Relaxed surfaces of SnSiO2F4 (P-1)

Miller indices refer to the conventional cell with roughly a = 5.3 Å, b = 5.3 Å, c = 7.3 Å, alpha = 79.3°, beta = 100.7°, gamma = 91.9°. A slab's termination, or an adsorbate's site, needn't be the most stable one. Unless it was free, the lattice is the bulk crystal's, which may come from another functional.

A (001) slab (16 F, 8 O, 4 Si and 4 Sn atoms), relaxed in r2SCAN+rVV10:
32
Lattice="5.25 0 0 -0.2711 5.3423 0 0 0 26.842" pbc="T T F"
F 3.209 0.693 7.161
F 0.471 3.409 7.682
Sn 3.222 0.716 9.032
F 1.762 2.172 9.235
Si 0.462 3.386 9.272
F 4.41 4.605 9.251
O 4.546 2.125 9.567
O 1.624 4.655 9.599
O 3.106 0.654 11.127
O 0.534 3.434 11.093
F 0.622 0.553 11.428
F 3.016 3.535 11.425
Si 1.686 4.714 11.413
Sn 4.448 2.044 11.664
F 1.671 4.7 13.016
F 1.799 2.042 13.287
F 4.435 2.12 13.555
F 4.292 4.805 13.826
Sn 1.787 2.118 15.178
F 3.218 0.627 15.417
F 0.362 3.609 15.414
Si 4.277 4.79 15.429
O 0.45 0.728 15.749
O 3.128 3.508 15.715
O 4.339 4.85 17.243
O 1.688 2.038 17.275
Si 0.523 0.776 17.57
F 4.472 1.99 17.607
F 1.553 4.899 17.591
Sn 3.012 3.446 17.81
F 0.513 0.753 19.16
F 3.025 3.469 19.681

A (001) slab (24 F, 12 O, 6 Si and 6 Sn atoms), relaxed in r2SCAN+rVV10 with the first 20 atoms held:
48
Lattice="5.25 0 0 -0.2711 5.3423 0 0 0 32.9818" pbc="T T F"
F 1.669 4.707 13.025
F 1.801 2.046 13.28
F 4.433 2.116 13.562
F 4.294 4.798 13.817
Sn 1.795 2.11 15.173
F 3.223 0.616 15.415
F 0.372 3.605 15.4
Si 4.285 4.779 15.422
O 0.455 0.722 15.743
O 3.136 3.499 15.711
O 4.358 4.828 17.239
O 1.677 2.05 17.271
Si 0.527 0.77 17.56
F 4.44 1.944 17.582
F 1.589 4.933 17.567
Sn 3.017 3.44 17.809
F 0.518 0.752 19.164
F 0.379 3.434 19.42
F 3.012 3.503 19.702
F 3.143 0.843 19.957
F 3.206 0.701 7.169
F 0.469 3.416 7.689
Sn 3.219 0.724 9.04
F 1.759 2.178 9.242
Si 0.459 3.393 9.28
F 4.409 4.614 9.259
O 4.542 2.133 9.574
O 1.623 4.661 9.607
O 3.105 0.661 11.134
O 0.532 3.44 11.101
F 0.62 0.559 11.434
F 3.016 3.543 11.433
Si 1.685 4.72 11.421
Sn 4.446 2.05 11.67
Sn 0.366 3.499 21.311
F 1.797 2.007 21.549
F 4.192 4.991 21.547
Si 3.127 0.829 21.561
O 1.707 4.889 21.847
O 4.28 2.109 21.881
O 3.189 0.889 23.375
O 0.27 3.416 23.408
F 0.403 0.935 23.722
Si 4.353 2.156 23.702
F 3.054 3.371 23.74
Sn 1.593 4.826 23.942
F 4.343 2.133 25.292
F 1.606 4.849 25.813
